Relaxed structures: Zr(0001) on MgF2(110) (rutile structure)

The metal film is strained to fit the substrate, and the learned potential PET-MAD placed it. DFT then relaxed the substrate's upper half and the film's two nearest planes, with the rest of the film rigid.

The interface (60 F, 30 Mg and 44 Zr atoms), relaxed in r2SCAN+rVV10:
134
Lattice="-6.5114 -6.0764 0 6.5114 -9.1146 0 0 0 29.9231" pbc="T T F"
F -3.255 -9.119 5.5
F 3.257 -9.119 5.5
F -3.255 -6.081 5.5
F 3.257 -6.081 5.5
F -3.255 -3.042 5.5
Mg 3.258 -10.638 6.635
Mg -3.253 -7.599 6.635
Mg 3.258 -7.599 6.635
Mg -3.253 -4.561 6.635
Mg 3.258 -4.561 6.635
F 1.23 -13.675 6.673
F -1.224 -10.637 6.669
F 1.23 -10.637 6.673
F -5.281 -7.598 6.673
F -1.224 -7.598 6.669
F 1.23 -7.598 6.673
F 5.287 -7.598 6.669
F -1.224 -4.56 6.669
F 1.23 -4.56 6.673
F -1.224 -1.522 6.669
Mg 0.003 -12.156 6.85
Mg 0.003 -9.118 6.85
Mg 0.003 -6.079 6.85
Mg 0.003 -3.041 6.85
Mg 0.003 -0.003 6.85
F -3.253 -9.117 8.052
F 3.258 -9.117 8.052
F -3.253 -6.079 8.052
F 3.258 -6.079 8.052
F -3.253 -3.04 8.052
F 0.001 -12.153 8.766
F 0.001 -9.115 8.766
F 0.001 -6.077 8.766
F 0.001 -3.039 8.766
F 0.001 -0.001 8.766
Mg 0 -13.672 10.04
F -1.971 -10.634 10.04
Mg 0 -10.634 10.04
F 1.971 -10.634 10.04
F 4.54 -10.634 10.04
Mg -3.256 -9.115 10.04
Mg 3.256 -9.115 10.04
F -4.54 -7.596 10.04
F -1.971 -7.595 10.04
Mg 0 -7.596 10.04
F 1.971 -7.595 10.04
F 4.54 -7.596 10.04
Mg -3.256 -6.076 10.04
Mg 3.256 -6.076 10.04
F -4.54 -4.557 10.04
F -1.971 -4.557 10.04
Mg 0 -4.557 10.04
F 1.971 -4.557 10.04
Mg -3.256 -3.038 10.04
Mg 0 -1.519 10.04
F -0.016 -12.154 11.349
F -0.028 -9.127 11.347
F -6.497 -6.068 11.346
F -0.009 -6.081 11.333
F 0.014 -3.032 11.336
F 3.263 -12.142 11.993
F -3.239 -9.122 11.986
F 3.268 -9.114 12.004
F -3.251 -6.067 11.987
F 3.278 -6.086 11.991
F 1.311 -10.634 13.227
Mg 3.273 -10.623 13.24
Mg -3.248 -7.591 13.222
F 1.29 -7.606 13.206
Mg 3.24 -7.609 13.237
F -1.274 -4.553 13.241
F 1.284 -4.564 13.239
Mg 3.236 -4.574 13.225
Mg -3.227 -4.533 13.236
F -1.282 -1.502 13.23
F 1.319 -13.657 13.283
F -5.211 -7.587 13.306
F -1.288 -7.606 13.3
F 5.205 -7.613 13.304
Mg 0.021 -12.166 13.376
F -1.305 -10.666 13.379
Mg 0.004 -9.128 13.383
Mg -6.491 -6.067 13.38
Mg 0.002 -6.086 13.36
Mg 0.006 -3.031 13.366
F -3.29 -9.124 14.493
F -3.23 -6.058 14.503
F 3.191 -6.112 14.541
F 3.189 -9.114 14.647
F -3.172 -2.99 14.562
Zr -0.965 -10.928 16.573
Zr 1.855 -9.615 16.561
Zr -3.581 -9.269 16.636
Zr 4.941 -8.408 16.615
Zr 2.364 -6.34 16.593
Zr -2.85 -5.936 16.637
Zr -2.213 -2.73 16.599
Zr 1.085 -13.041 16.838
Zr -0.501 -7.816 16.806
Zr 0.019 -4.587 16.835
Zr 0.544 -1.256 16.82
Zr 4.514 -6.452 18.916
Zr 3.82 -9.89 18.998
Zr 0.883 -11.057 19.113
Zr 1.566 -7.827 19.14
Zr -3.87 -7.362 19.149
Zr -3.307 -4.068 19.123
Zr 0.199 -14.589 19.234
Zr -1.554 -9.297 19.175
Zr -0.959 -6.011 19.231
Zr 2.09 -4.587 19.206
Zr -0.365 -2.704 19.236
Zr 1.186 -13.122 21.781
Zr -1.182 -11.188 21.781
Zr 1.778 -9.807 21.781
Zr -3.55 -9.255 21.781
Zr 4.737 -8.426 21.781
Zr -0.59 -7.874 21.781
Zr 2.37 -6.493 21.781
Zr -2.958 -5.94 21.781
Zr 0.002 -4.559 21.781
Zr -2.366 -2.626 21.781
Zr 0.594 -1.245 21.781
Zr 0.002 -14.687 24.35
Zr 0.594 -11.372 24.35
Zr 3.554 -9.991 24.35
Zr -1.774 -9.439 24.35
Zr 1.186 -8.058 24.35
Zr -4.142 -7.506 24.35
Zr 4.145 -6.677 24.35
Zr -1.182 -6.125 24.35
Zr 1.778 -4.744 24.35
Zr -3.55 -4.191 24.35
Zr -0.59 -2.81 24.35

The strained film alone (44 Zr atoms), relaxed in r2SCAN+rVV10:
44
Lattice="-6.5114 -6.0764 0 6.5114 -9.1146 0 0 0 29.9231" pbc="T T F"
Zr -1.019 -11.049 16.671
Zr 1.931 -9.667 16.702
Zr -3.411 -9.192 16.726
Zr -0.465 -7.801 16.717
Zr 2.525 -6.384 16.695
Zr -2.869 -5.888 16.711
Zr 0.103 -4.494 16.715
Zr -2.292 -2.596 16.737
Zr 0.673 -1.21 16.73
Zr 1.284 -13.075 16.773
Zr 4.852 -8.311 16.758
Zr 0.904 -11.157 19.103
Zr 3.83 -9.824 19.123
Zr -1.468 -9.245 19.133
Zr 1.506 -7.842 19.116
Zr -3.868 -7.348 19.129
Zr 4.479 -6.43 19.108
Zr -0.901 -5.956 19.128
Zr 2.057 -4.565 19.132
Zr -0.322 -2.658 19.145
Zr 0.265 -14.558 19.15
Zr -3.278 -4.053 19.155
Zr 1.186 -13.122 21.781
Zr -1.182 -11.188 21.781
Zr 1.778 -9.807 21.781
Zr -3.55 -9.255 21.781
Zr 4.737 -8.426 21.781
Zr -0.59 -7.874 21.781
Zr 2.37 -6.493 21.781
Zr -2.958 -5.94 21.781
Zr 0.002 -4.559 21.781
Zr -2.366 -2.626 21.781
Zr 0.594 -1.245 21.781
Zr 0.002 -14.687 24.35
Zr 0.594 -11.372 24.35
Zr 3.554 -9.991 24.35
Zr -1.774 -9.439 24.35
Zr 1.186 -8.058 24.35
Zr -4.142 -7.506 24.35
Zr 4.145 -6.677 24.35
Zr -1.182 -6.125 24.35
Zr 1.778 -4.744 24.35
Zr -3.55 -4.191 24.35
Zr -0.59 -2.81 24.35

The substrate's slab alone (60 F and 30 Mg atoms), relaxed in r2SCAN+rVV10:
90
Lattice="-6.5114 -6.0764 0 6.5114 -9.1146 0 0 0 29.9231" pbc="T T F"
F -3.255 -9.119 5.5
F 3.257 -9.119 5.5
F -3.255 -6.081 5.5
F 3.257 -6.081 5.5
F -3.255 -3.042 5.5
Mg 3.258 -10.638 6.635
Mg -3.253 -7.599 6.635
Mg 3.258 -7.599 6.635
Mg -3.253 -4.561 6.635
Mg 3.258 -4.561 6.635
F 1.23 -13.675 6.673
F -1.224 -10.637 6.669
F 1.23 -10.637 6.673
F -5.281 -7.598 6.673
F -1.224 -7.598 6.669
F 1.23 -7.598 6.673
F 5.287 -7.598 6.669
F -1.224 -4.56 6.669
F 1.23 -4.56 6.673
F -1.224 -1.522 6.669
Mg 0.003 -12.156 6.85
Mg 0.003 -9.118 6.85
Mg 0.003 -6.079 6.85
Mg 0.003 -3.041 6.85
Mg 0.003 -0.003 6.85
F -3.253 -9.117 8.052
F 3.258 -9.117 8.052
F -3.253 -6.079 8.052
F 3.258 -6.079 8.052
F -3.253 -3.04 8.052
F 0.001 -12.153 8.766
F 0.001 -9.115 8.766
F 0.001 -6.077 8.766
F 0.001 -3.039 8.766
F 0.001 -0.001 8.766
Mg 0 -13.672 10.04
F -1.971 -10.634 10.04
Mg 0 -10.634 10.04
F 1.971 -10.634 10.04
F 4.54 -10.634 10.04
Mg -3.256 -9.115 10.04
Mg 3.256 -9.115 10.04
F -4.54 -7.596 10.04
F -1.971 -7.595 10.04
Mg 0 -7.596 10.04
F 1.971 -7.595 10.04
F 4.54 -7.596 10.04
Mg -3.256 -6.076 10.04
Mg 3.256 -6.076 10.04
F -4.54 -4.557 10.04
F -1.971 -4.557 10.04
Mg 0 -4.557 10.04
F 1.971 -4.557 10.04
Mg -3.256 -3.038 10.04
Mg 0 -1.519 10.04
F 0 -12.153 11.314
F 0 -9.115 11.314
F 0 -6.077 11.314
F 0 -3.039 11.314
F 0 0 11.314
F -3.253 -9.117 12.028
F 3.258 -9.117 12.028
F -3.253 -6.079 12.028
F 3.258 -6.079 12.028
F -3.253 -3.04 12.028
Mg 0.004 -12.156 13.231
Mg 0.004 -9.117 13.231
Mg -6.507 -6.079 13.231
Mg 0.004 -6.079 13.231
Mg 0.004 -3.041 13.231
F 1.231 -13.675 13.408
F -1.223 -10.637 13.411
F 1.231 -10.637 13.408
Mg 3.26 -10.638 13.445
F -5.28 -7.598 13.408
Mg -3.252 -7.6 13.445
F -1.223 -7.598 13.411
F 1.231 -7.598 13.408
Mg 3.26 -7.6 13.445
F 5.288 -7.598 13.411
Mg -3.252 -4.561 13.445
F -1.223 -4.56 13.411
F 1.231 -4.56 13.408
Mg 3.26 -4.562 13.445
F -1.223 -1.522 13.411
F -3.253 -9.119 14.579
F 3.258 -9.119 14.579
F -3.253 -6.081 14.579
F 3.258 -6.081 14.579
F -3.253 -3.043 14.579

The strained film alone (44 Zr atoms), relaxed in r2SCAN+rVV10:
44
Lattice="-6.5114 -6.0764 0 6.5114 -9.1146 0 0 0 29.9231" pbc="T T F"
Zr 1.517 -13.29 16.926
Zr -0.851 -11.357 16.926
Zr 2.109 -9.976 16.926
Zr -3.218 -9.424 16.926
Zr 5.069 -8.595 16.926
Zr -0.259 -8.043 16.926
Zr 2.701 -6.662 16.926
Zr -2.627 -6.109 16.926
Zr 0.333 -4.728 16.926
Zr -2.035 -2.795 16.926
Zr 0.925 -1.414 16.926
Zr 1.084 -11.451 19.335
Zr 4.043 -10.07 19.335
Zr -1.284 -9.518 19.335
Zr 1.676 -8.137 19.335
Zr -3.652 -7.584 19.335
Zr 4.635 -6.756 19.335
Zr -0.692 -6.203 19.335
Zr -6.02 -5.651 19.335
Zr 2.268 -4.822 19.335
Zr -3.06 -4.27 19.335
Zr -0.1 -2.889 19.335
Zr 1.365 -13.391 21.979
Zr -1.003 -11.458 21.979
Zr 1.957 -10.077 21.979
Zr -3.371 -9.524 21.979
Zr 4.917 -8.696 21.979
Zr -0.411 -8.143 21.979
Zr 2.549 -6.762 21.979
Zr -2.779 -6.21 21.979
Zr 0.181 -4.829 21.979
Zr -2.187 -2.896 21.979
Zr 0.773 -1.515 21.979
Zr 0.181 -14.956 24.548
Zr 0.773 -11.642 24.548
Zr 3.733 -10.261 24.548
Zr -1.595 -9.708 24.548
Zr 1.365 -8.327 24.548
Zr -3.963 -7.775 24.548
Zr 4.325 -6.946 24.548
Zr -1.003 -6.394 24.548
Zr 1.957 -5.013 24.548
Zr -3.371 -4.461 24.548
Zr -0.411 -3.08 24.548
